Relaxed crystal structures

Ba4Ti3O10 (Fmm2), relaxed in r2SCANh:
{"group": "Fmm2", "cell": {"a": 5.688, "b": 29.094, "c": 5.71}, "sites": [["Ba", "8c", 0, 0.0677, 0], ["Ba", "8c", 0, 0.2016, 0.0014], ["Ti", "4a", 0, 0, 0.4851], ["Ti", "8c", 0, 0.1373, 0.4875], ["O", "8c", 0, 0.068, 0.5158], ["O", "8c", 0, 0.2033, 0.5149], ["O", "8d", 0.2436, 0, 0.2694], ["O", "16e", 0.2444, 0.1369, 0.2671]]}

Sc3GaO6 (R-3), relaxed in r2SCANh:
{"group": "R-3", "cell": {"a": 8.754, "c": 10.208}, "sites": [["Sc", "18f", 0.0422, 0.2674, 0.2055], ["Ga", "3a", 0, 0, 0], ["Ga", "3b", 0, 0, 0.5], ["O", "18f", 0.0253, 0.2076, 0.4006], ["O", "18f", 0.0272, 0.1867, 0.8792]]}
